Relaxed surfaces of TiNiCo2 (P4/mmm)

Miller indices refer to the conventional cell with roughly a = 3.6 Å, c = 3.6 Å. A slab's termination, or an adsorbate's site, needn't be the most stable one. Unless it was free, the lattice is the bulk crystal's, which may come from another functional.

A (111) slab (12 Co, 6 Ni and 6 Ti atoms, net moment 12.3 μB), relaxed in r2SCAN:
24
Lattice="5.1139 0 0 2.6648 4.3646 0 0 0 25.0567" pbc="T T F"
Ni 1.27 0.713 7.361
Co 3.849 0.703 7.413
Co 2.605 2.919 7.413
Ti 5.196 2.915 7.367
Ti 2.455 1.378 9.368
Co 5.018 1.392 9.408
Co 3.803 3.558 9.408
Ni 6.337 3.555 9.445
Ni 3.675 2.062 11.481
Co 6.24 2.057 11.495
Ti 7.569 4.247 11.508
Co 5.007 4.254 11.495
Ti 4.892 2.745 13.549
Ni 1.007 0.565 13.576
Co 3.556 0.571 13.562
Co 2.34 2.737 13.562
Co 4.778 1.235 15.649
Co 3.544 3.434 15.649
Ni 6.124 3.436 15.611
Ti 2.227 1.249 15.688
Co 5.947 1.925 17.644
Co 4.742 4.073 17.644
Ni 3.412 1.915 17.696
Ti 7.265 4.076 17.69

A (001) slab (6 Co, 3 Ni and 3 Ti atoms, net moment 6.2 μB), relaxed in r2SCAN with the first 4 atoms held:
12
Lattice="3.5389 0 0 0 3.5389 0 0 0 23.9289" pbc="T T F"
Co 1.769 0 11.042
Co 0 1.769 11.042
Ti 0 0 12.887
Ni 1.769 1.769 12.887
Co 1.769 0 7.376
Co 0 1.769 7.376
Ni 1.769 1.769 9.169
Ti 0 0 9.257
Co 1.769 0 14.712
Co 0 1.769 14.712
Ni 1.769 1.769 16.393
Ti 0 0 16.485

A (101) slab (10 Co, 5 Ni and 5 Ti atoms, net moment 9.9 μB), relaxed in r2SCAN with the first 8 atoms held:
20
Lattice="3.5389 0 0 0 5.1139 0 0 0 26.1959" pbc="T T F"
Ni 1.769 1.44 11.182
Co 1.769 3.997 11.182
Ti 0 0.216 12.459
Co 0 2.773 12.459
Co 1.769 1.548 13.737
Ni 1.769 4.105 13.737
Co 0 0.324 15.014
Ti 0 2.881 15.014
Ti 0 0.116 7.466
Co 0 2.631 7.53
Co 1.769 1.365 8.593
Ni 1.769 3.953 8.596
Co 0 0.125 9.875
Ti 0 2.673 9.912
Ni 1.769 1.65 16.266
Co 1.769 4.222 16.301
Ti 0 0.464 17.603
Co 0 3.007 17.616
Co 1.769 1.869 18.733
Ni 1.769 4.335 18.798

A (212) slab (36 Co, 18 Ni and 18 Ti atoms, net moment 37.7 μB), relaxed in r2SCAN:
72
Lattice="5.1139 0 0 0.2158 15.0495 0 0 0 25.5131" pbc="T T F"
Ti 5.1 0.003 7.473
Co 2.781 15.005 7.505
Ni 3.89 5.451 8.014
Ni 1.476 12.949 7.97
Co 4.073 12.943 8.02
Co 1.431 5.418 8.062
Co 2.595 3.373 8.639
Ti 5.153 3.392 8.565
Co 0.175 10.895 8.632
Ti 2.758 10.889 8.556
Ni 1.238 1.281 9.112
Co 3.816 1.287 9.116
Ni 3.911 8.752 9.12
Co 1.386 8.762 9.157
Co 2.551 6.71 9.688
Ti 5.134 6.665 9.692
Ti 2.701 14.176 9.704
Co 5.246 14.207 9.729
Ni 1.214 4.59 10.402
Co 3.795 4.593 10.358
Co 1.378 12.085 10.365
Ni 3.906 12.085 10.386
Co 5.013 2.493 10.925
Co 2.568 9.981 10.919
Ti 5.123 9.955 10.904
Ti 2.457 2.474 10.959
Co 1.125 0.369 11.537
Ni 3.686 0.369 11.535
Co 3.773 7.869 11.531
Ni 1.214 7.863 11.551
Ti 2.448 5.794 12.189
Co 5.003 5.804 12.162
Co 2.575 13.328 12.176
Ti 5.133 13.327 12.174
Co 1.117 3.692 12.757
Ni 3.674 3.692 12.757
Ni 1.225 11.217 12.757
Co 3.781 11.217 12.757
Ti 4.899 1.591 13.324
Ti 2.43 9.106 13.34
Co 4.988 9.106 13.337
Co 2.344 1.58 13.351
Co 1.108 7.016 13.976
Ni 3.661 7.015 13.979
Ni 1.235 14.571 13.962
Co 3.79 14.565 13.982
Co 2.334 4.891 14.588
Ti 4.89 4.91 14.554
Ti 2.44 12.478 14.609
Co 4.995 12.453 14.594
Ni 1.019 2.794 15.111
Co 1.071 10.349 15.148
Ni 3.656 10.349 15.128
Co 3.552 2.791 15.156
Ti 2.213 0.72 15.821
Co 4.796 0.674 15.825
Co 2.316 8.227 15.784
Ti 4.861 8.257 15.809
Ni 0.995 6.104 16.401
Co 3.531 6.097 16.397
Co 1.063 13.672 16.356
Ni 3.652 13.681 16.393
Ti 2.194 3.992 16.948
Co 4.752 4.011 16.874
Co 2.274 11.539 16.881
Ti 4.805 11.545 16.957
Ni 3.457 1.933 17.5
Co 0.803 1.966 17.451
Ni 0.973 9.485 17.543
Co 3.49 9.491 17.493
Ti 2.247 7.382 18.04
Co 4.782 7.429 18.008
